Relaxed structures from a DFT study of TaF5 adsorbed on bare Rh(111)

They can include metastable forms and reference structures, such as a clean host or a free molecule. Learned potentials proposed many of the starting structures, and made any amorphous part.

A slab (F5Rh64Ta), relaxed in r2SCAN+rVV10 with the first 32 atoms held:
70
Lattice="10.7142 0 0 -5.3571 9.2788 0 0 0 27" pbc="T T F"
Rh 0 1.546 5
Rh 2.679 1.546 5
Rh 5.357 1.546 5
Rh 8.036 1.546 5
Rh -1.339 3.866 5
Rh 1.339 3.866 5
Rh 4.018 3.866 5
Rh 6.696 3.866 5
Rh -2.679 6.186 5
Rh 0 6.186 5
Rh 2.679 6.186 5
Rh 5.357 6.186 5
Rh -4.018 8.506 5
Rh -1.339 8.506 5
Rh 1.339 8.506 5
Rh 4.018 8.506 5
Rh 1.339 0.773 7.187
Rh 4.018 0.773 7.187
Rh 6.696 0.773 7.187
Rh 9.375 0.773 7.187
Rh 0 3.093 7.187
Rh 2.679 3.093 7.187
Rh 5.357 3.093 7.187
Rh 8.036 3.093 7.187
Rh -1.339 5.413 7.187
Rh 1.339 5.413 7.187
Rh 4.018 5.413 7.187
Rh 6.696 5.413 7.187
Rh -2.679 7.732 7.187
Rh 0 7.732 7.187
Rh 2.679 7.732 7.187
Rh 5.357 7.732 7.187
Rh 8.022 0.001 9.342
Rh 10.71 0.002 9.331
Rh 4.01 2.32 9.329
Rh 6.699 2.324 9.312
Rh 9.369 2.319 9.332
Rh -0.004 4.642 9.329
Rh 2.674 4.642 9.336
Rh 5.351 4.638 9.334
Rh 8.028 4.638 9.335
Rh -1.343 6.965 9.34
Rh 4.01 6.962 9.334
Rh 6.692 6.961 9.331
Rh 2.681 0.004 9.357
Rh 5.343 0.005 9.358
Rh 1.347 2.315 9.352
Rh 1.331 6.977 9.357
Rh -0.02 1.549 11.487
Rh 2.656 1.571 11.528
Rh 5.36 1.564 11.504
Rh 8.029 1.559 11.477
Rh -1.349 3.866 11.485
Rh 1.326 3.876 11.487
Rh 4.016 3.877 11.483
Rh 6.682 3.863 11.49
Rh -2.695 6.171 11.479
Rh -0.005 6.164 11.479
Rh 2.676 6.18 11.489
Rh 5.348 6.188 11.485
Rh -4.051 8.502 11.479
Rh -1.371 8.475 11.534
Rh 1.35 8.504 11.54
Rh 4.016 8.508 11.482
F -1.451 8.359 13.717
F 3.154 1.59 13.905
F 1.109 8.936 13.86
Ta 4.893 0.774 14.017
F 5.806 2.345 14.465
F 4.733 0.413 15.842

A slab (F5Rh64Ta), relaxed in r2SCAN+rVV10 with the first 32 atoms held:
70
Lattice="10.7142 0 0 -5.3571 9.2788 0 0 0 27" pbc="T T F"
Rh 0 1.546 5
Rh 2.679 1.546 5
Rh 5.357 1.546 5
Rh 8.036 1.546 5
Rh -1.339 3.866 5
Rh 1.339 3.866 5
Rh 4.018 3.866 5
Rh 6.696 3.866 5
Rh -2.679 6.186 5
Rh 0 6.186 5
Rh 2.679 6.186 5
Rh 5.357 6.186 5
Rh -4.018 8.506 5
Rh -1.339 8.506 5
Rh 1.339 8.506 5
Rh 4.018 8.506 5
Rh 1.339 0.773 7.187
Rh 4.018 0.773 7.187
Rh 6.696 0.773 7.187
Rh 9.375 0.773 7.187
Rh 0 3.093 7.187
Rh 2.679 3.093 7.187
Rh 5.357 3.093 7.187
Rh 8.036 3.093 7.187
Rh -1.339 5.413 7.187
Rh 1.339 5.413 7.187
Rh 4.018 5.413 7.187
Rh 6.696 5.413 7.187
Rh -2.679 7.732 7.187
Rh 0 7.732 7.187
Rh 2.679 7.732 7.187
Rh 5.357 7.732 7.187
Rh 8.036 0.005 9.319
Rh 10.707 0 9.337
Rh 1.333 2.322 9.329
Rh 4.017 2.318 9.339
Rh 6.691 2.318 9.332
Rh 9.366 2.319 9.336
Rh -2.682 4.644 9.332
Rh 2.671 4.647 9.338
Rh 5.351 4.641 9.334
Rh -4.019 6.962 9.332
Rh 1.331 6.963 9.338
Rh 4.009 6.963 9.332
Rh -0.006 9.277 9.344
Rh -0.005 4.656 9.355
Rh -1.336 6.967 9.365
Rh -2.673 9.276 9.351
Rh -0.012 1.549 11.486
Rh 8.024 1.544 11.491
Rh 2.659 1.565 11.484
Rh 5.354 1.567 11.491
Rh -1.353 3.857 11.484
Rh 1.337 3.854 11.483
Rh 4.013 3.871 11.489
Rh 6.688 3.871 11.485
Rh -2.707 6.178 11.482
Rh 0.003 6.162 11.531
Rh 2.691 6.187 11.49
Rh 5.35 6.19 11.483
Rh -4.044 8.508 11.485
Rh -1.37 8.53 11.532
Rh 1.338 8.511 11.53
Rh 3.999 8.511 11.491
F 0.182 6.353 13.717
F -1.183 8.609 13.718
Ta 0.727 8.223 14.104
F 6.374 0.767 14.41
F 2.483 7.676 14.442
F 0.198 7.891 15.863

A slab (F5Rh64Ta), relaxed in r2SCAN+rVV10 with the first 32 atoms held:
70
Lattice="10.7142 0 0 -5.3571 9.2788 0 0 0 27" pbc="T T F"
Rh 0 1.546 5
Rh 2.679 1.546 5
Rh 5.357 1.546 5
Rh 8.036 1.546 5
Rh -1.339 3.866 5
Rh 1.339 3.866 5
Rh 4.018 3.866 5
Rh 6.696 3.866 5
Rh -2.679 6.186 5
Rh 0 6.186 5
Rh 2.679 6.186 5
Rh 5.357 6.186 5
Rh -4.018 8.506 5
Rh -1.339 8.506 5
Rh 1.339 8.506 5
Rh 4.018 8.506 5
Rh 1.339 0.773 7.187
Rh 4.018 0.773 7.187
Rh 6.696 0.773 7.187
Rh 9.375 0.773 7.187
Rh 0 3.093 7.187
Rh 2.679 3.093 7.187
Rh 5.357 3.093 7.187
Rh 8.036 3.093 7.187
Rh -1.339 5.413 7.187
Rh 1.339 5.413 7.187
Rh 4.018 5.413 7.187
Rh 6.696 5.413 7.187
Rh -2.679 7.732 7.187
Rh 0 7.732 7.187
Rh 2.679 7.732 7.187
Rh 5.357 7.732 7.187
Rh 2.674 0.007 9.329
Rh 10.71 0.003 9.336
Rh 6.69 2.32 9.339
Rh 9.37 2.322 9.329
Rh -2.681 4.647 9.335
Rh -0.003 4.645 9.331
Rh 2.675 4.642 9.33
Rh 5.353 4.642 9.33
Rh -4.02 6.965 9.334
Rh -1.342 6.955 9.312
Rh 1.332 6.971 9.343
Rh 4.012 6.965 9.334
Rh 5.345 0.01 9.359
Rh 1.347 2.316 9.35
Rh 4.016 2.316 9.356
Rh 2.658 9.276 9.357
Rh -0.015 1.553 11.487
Rh 2.646 1.554 11.526
Rh 5.365 1.59 11.534
Rh 8.052 1.562 11.479
Rh -1.344 3.875 11.485
Rh 1.327 3.881 11.487
Rh 4.004 3.897 11.479
Rh 6.701 3.888 11.479
Rh -2.683 6.2 11.49
Rh -0.014 6.184 11.477
Rh 2.676 6.185 11.482
Rh 5.35 6.193 11.486
Rh -4.028 8.503 11.484
Rh -1.354 8.494 11.506
Rh 1.346 8.498 11.541
Rh 4.022 8.511 11.489
F 5.43 1.717 13.717
F 0.87 8.492 13.834
F 2.887 1.097 13.936
Ta 4.465 0.011 14.017
F -1.785 7.706 14.465
F 4.744 0.302 15.84

A slab (F5Rh64Ta), relaxed in r2SCAN+rVV10 with the first 32 atoms held:
70
Lattice="10.7142 0 0 -5.3571 9.2788 0 0 0 27" pbc="T T F"
Rh 0 1.546 5
Rh 2.679 1.546 5
Rh 5.357 1.546 5
Rh 8.036 1.546 5
Rh -1.339 3.866 5
Rh 1.339 3.866 5
Rh 4.018 3.866 5
Rh 6.696 3.866 5
Rh -2.679 6.186 5
Rh 0 6.186 5
Rh 2.679 6.186 5
Rh 5.357 6.186 5
Rh -4.018 8.506 5
Rh -1.339 8.506 5
Rh 1.339 8.506 5
Rh 4.018 8.506 5
Rh 1.339 0.773 7.187
Rh 4.018 0.773 7.187
Rh 6.696 0.773 7.187
Rh 9.375 0.773 7.187
Rh 0 3.093 7.187
Rh 2.679 3.093 7.187
Rh 5.357 3.093 7.187
Rh 8.036 3.093 7.187
Rh -1.339 5.413 7.187
Rh 1.339 5.413 7.187
Rh 4.018 5.413 7.187
Rh 6.696 5.413 7.187
Rh -2.679 7.732 7.187
Rh 0 7.732 7.187
Rh 2.679 7.732 7.187
Rh 5.357 7.732 7.187
Rh 2.675 0.002 9.33
Rh 5.354 0.005 9.338
Rh 10.707 0.002 9.334
Rh 1.336 2.321 9.33
Rh 9.361 2.32 9.342
Rh -2.675 4.644 9.312
Rh -0.006 4.639 9.331
Rh 5.349 4.64 9.329
Rh -1.347 6.958 9.335
Rh 1.335 6.962 9.329
Rh 4.013 6.961 9.336
Rh 6.691 6.957 9.333
Rh 8.028 0.018 9.356
Rh 4.021 2.323 9.357
Rh 6.682 2.325 9.359
Rh 2.686 4.635 9.352
Rh -0.001 1.549 11.482
Rh 2.645 1.543 11.479
Rh 5.325 1.516 11.535
Rh 8.046 1.545 11.54
Rh -1.346 3.879 11.477
Rh 1.319 3.869 11.487
Rh 3.995 3.891 11.529
Rh 6.699 3.885 11.504
Rh -2.693 6.183 11.49
Rh -0.01 6.185 11.485
Rh 2.665 6.196 11.487
Rh 5.355 6.197 11.483
Rh -4.027 8.508 11.485
Rh -1.356 8.491 11.479
Rh 1.334 8.484 11.478
Rh 4.015 8.5 11.489
F 5.243 1.392 13.716
F 7.804 1.967 13.858
F 4.494 3.904 13.901
Ta 6.232 3.085 14.013
F 7.148 4.655 14.462
F 6.071 2.728 15.839

A slab (F5Rh64Ta), relaxed in rev-vdW-DF2 with the first 32 atoms held:
70
Lattice="10.7806 0 0 -5.3903 9.3363 0 0 0 27.1674" pbc="T T F"
Rh 0 1.556 5.031
Rh 2.696 1.556 5.031
Rh 5.39 1.556 5.031
Rh 8.086 1.556 5.031
Rh -1.347 3.89 5.031
Rh 1.347 3.89 5.031
Rh 4.043 3.89 5.031
Rh 6.737 3.89 5.031
Rh -2.696 6.224 5.031
Rh 0 6.224 5.031
Rh 2.696 6.224 5.031
Rh 5.39 6.224 5.031
Rh -4.043 8.559 5.031
Rh -1.347 8.559 5.031
Rh 1.347 8.559 5.031
Rh 4.043 8.559 5.031
Rh 1.347 0.778 7.232
Rh 4.043 0.778 7.232
Rh 6.737 0.778 7.232
Rh 9.433 0.778 7.232
Rh 0 3.112 7.232
Rh 2.696 3.112 7.232
Rh 5.39 3.112 7.232
Rh 8.086 3.112 7.232
Rh -1.347 5.447 7.232
Rh 1.347 5.447 7.232
Rh 4.043 5.447 7.232
Rh 6.738 5.447 7.232
Rh -2.696 7.78 7.232
Rh 0 7.78 7.232
Rh 2.696 7.78 7.232
Rh 5.39 7.78 7.232
Rh 2.691 0.003 9.393
Rh 5.385 0.006 9.397
Rh 8.079 0.007 9.394
Rh 10.775 0.003 9.391
Rh 1.342 2.339 9.394
Rh 4.041 2.34 9.396
Rh 6.734 2.336 9.385
Rh 9.424 2.343 9.403
Rh -0.018 4.666 9.415
Rh 2.691 4.671 9.398
Rh 5.385 4.674 9.385
Rh 8.077 4.67 9.415
Rh -1.365 6.997 9.417
Rh 1.338 7.004 9.392
Rh 4.041 7.002 9.394
Rh 6.737 7 9.404
Rh 0.002 1.548 11.552
Rh 8.072 1.548 11.554
Rh 2.691 1.562 11.559
Rh 5.385 1.569 11.564
Rh -1.332 3.881 11.601
Rh 1.358 3.894 11.559
Rh 4.044 3.895 11.563
Rh 6.726 3.894 11.606
Rh 0.015 6.239 11.555
Rh 2.688 6.231 11.559
Rh 5.363 6.23 11.555
Rh -2.705 6.254 11.6
Rh -4.056 8.578 11.553
Rh -1.346 8.576 11.558
Rh 1.342 8.563 11.559
Rh 4.033 8.564 11.558
F -1.564 3.8 13.836
F -2.914 6.088 13.835
Ta 7.318 4.222 14.251
F 6.967 2.398 14.547
F 5.55 4.787 14.555
F 7.856 4.544 16.019

A slab (F5Rh64Ta), relaxed in vdW-DF2 with the first 32 atoms held:
70
Lattice="11.1738 0 0 -5.5869 9.6768 0 0 0 28.1583" pbc="T T F"
Rh 0 1.612 5.215
Rh 2.794 1.612 5.215
Rh 5.587 1.612 5.215
Rh 8.381 1.612 5.215
Rh -1.396 4.032 5.215
Rh 1.396 4.032 5.215
Rh 4.19 4.032 5.215
Rh 6.983 4.032 5.215
Rh -2.794 6.451 5.215
Rh 0 6.451 5.215
Rh 2.794 6.451 5.215
Rh 5.587 6.451 5.215
Rh -4.19 8.871 5.215
Rh -1.396 8.871 5.215
Rh 1.396 8.871 5.215
Rh 4.19 8.871 5.215
Rh 1.396 0.806 7.495
Rh 4.19 0.806 7.495
Rh 6.983 0.806 7.495
Rh 9.777 0.806 7.495
Rh 0 3.226 7.495
Rh 2.794 3.226 7.495
Rh 5.587 3.226 7.495
Rh 8.381 3.226 7.495
Rh -1.396 5.645 7.495
Rh 1.396 5.645 7.495
Rh 4.19 5.645 7.495
Rh 6.983 5.645 7.495
Rh -2.794 8.064 7.495
Rh 0 8.064 7.495
Rh 2.794 8.064 7.495
Rh 5.587 8.064 7.495
Rh 2.79 0.003 9.732
Rh 5.583 0.007 9.736
Rh 8.374 0.007 9.732
Rh 11.169 0.003 9.73
Rh 1.393 2.424 9.733
Rh 4.191 2.425 9.735
Rh 6.981 2.424 9.726
Rh 9.769 2.427 9.738
Rh 2.792 4.841 9.737
Rh 5.585 4.842 9.725
Rh 1.388 7.259 9.729
Rh 4.189 7.256 9.732
Rh 6.983 7.254 9.74
Rh -0.019 4.835 9.756
Rh 8.368 4.837 9.756
Rh -1.414 7.252 9.757
Rh 0.003 1.605 11.972
Rh 2.791 1.619 11.979
Rh 5.583 1.63 11.983
Rh 8.369 1.603 11.967
Rh -1.377 4.022 12.011
Rh 1.41 4.037 11.98
Rh 4.197 4.037 11.982
Rh -2.802 6.487 12.009
Rh 0.016 6.467 11.976
Rh 2.788 6.458 11.979
Rh 5.56 6.459 11.969
Rh -4.202 8.892 11.973
Rh -1.392 8.891 11.981
Rh 1.392 8.876 11.979
Rh 4.181 8.876 11.977
Rh 6.979 4.039 12.072
F -1.756 3.892 14.419
F -3.103 6.225 14.413
Ta 7.542 4.365 14.867
F 7.109 2.51 15.057
F 5.721 4.928 15.052
F 7.991 4.628 16.697
